Relaxed surfaces of MnOs (Pm-3m)

Miller indices refer to the conventional cell with roughly a = 3.0 Å. A slab's termination, or an adsorbate's site, needn't be the most stable one. Unless it was free, the lattice is the bulk crystal's, which may come from another functional.

A (110) slab (7 Mn and 7 Os atoms, net moment 21.1 μB), relaxed in r2SCAN:
14
Lattice="2.9966 0 0 0 4.2379 0 0 0 27.0936" pbc="T T F"
Mn 0 0 7.043
Os 1.498 2.119 7.376
Os 1.498 0 9.297
Mn 0 2.119 9.35
Mn 0 0 11.406
Os 1.498 2.119 11.457
Os 1.498 0 13.547
Mn 0 2.119 13.547
Os 1.498 2.119 15.637
Mn 0 0 15.687
Mn 0 2.119 17.744
Os 1.498 0 17.796
Os 1.498 2.119 19.718
Mn 0 0 20.051

A (100) slab (5 Mn and 5 Os atoms, net moment 15.7 μB), relaxed in r2SCAN with the first 4 atoms held:
10
Lattice="2.9966 0 0 0 2.9966 0 0 0 27.8648" pbc="T T F"
Os 1.498 1.498 11.685
Mn 0 0 13.183
Os 1.498 1.498 14.682
Mn 0 0 16.18
Mn 0 0 7.159
Os 1.498 1.498 8.701
Mn 0 0 10.182
Os 1.498 1.498 17.677
Mn 0 0 19.181
Os 1.498 1.498 20.476

A (211) slab (9 Mn and 9 Os atoms, net moment 28.2 μB), relaxed in r2SCAN:
18
Lattice="4.2379 0 0 0 5.1903 0 0 0 24.1669" pbc="T T F"
Mn 0 1.548 7.094
Os 0 4.101 7.452
Mn 2.119 0.142 8.324
Os 2.119 2.691 8.366
Os 0 0.843 9.666
Mn 0 3.438 9.708
Mn 2.119 1.745 10.828
Os 2.119 4.344 10.862
Mn 0 0 12.083
Os 0 2.595 12.083
Os 2.119 0.846 13.305
Mn 2.119 3.445 13.339
Mn 0 1.753 14.459
Os 0 4.347 14.501
Os 2.119 2.5 15.801
Mn 2.119 5.048 15.843
Os 0 1.09 16.715
Mn 0 3.643 17.073

A (210) slab (16 Mn and 16 Os atoms, net moment 50.2 μB), relaxed in r2SCAN:
32
Lattice="2.9966 0 0 0 13.4013 0 0 0 25.101" pbc="T T F"
Os 1.498 12.497 7.456
Mn 0 1.247 7.693
Mn 0 8.103 7.893
Os 1.498 10.15 8.548
Os 1.498 3.195 8.681
Mn 0 5.351 9.03
Mn 0 12.097 9.35
Os 1.498 0.682 9.852
Os 1.498 7.343 9.915
Mn 0 9.39 10.475
Mn 0 2.678 10.591
Os 1.498 4.708 11.157
Os 1.498 11.368 11.282
Mn 0 0.038 11.844
Mn 0 6.674 11.915
Os 1.498 8.708 12.51
Os 1.498 2.013 12.591
Mn 0 4.047 13.186
Mn 0 10.683 13.257
Os 1.498 12.754 13.819
Os 1.498 6.013 13.944
Mn 0 8.043 14.51
Mn 0 1.331 14.626
Os 1.498 3.378 15.186
Os 1.498 10.039 15.249
Mn 0 12.026 15.751
Mn 0 5.37 16.071
Os 1.498 7.526 16.42
Os 1.498 0.571 16.553
Mn 0 2.618 17.208
Mn 0 9.474 17.408
Os 1.498 11.625 17.645
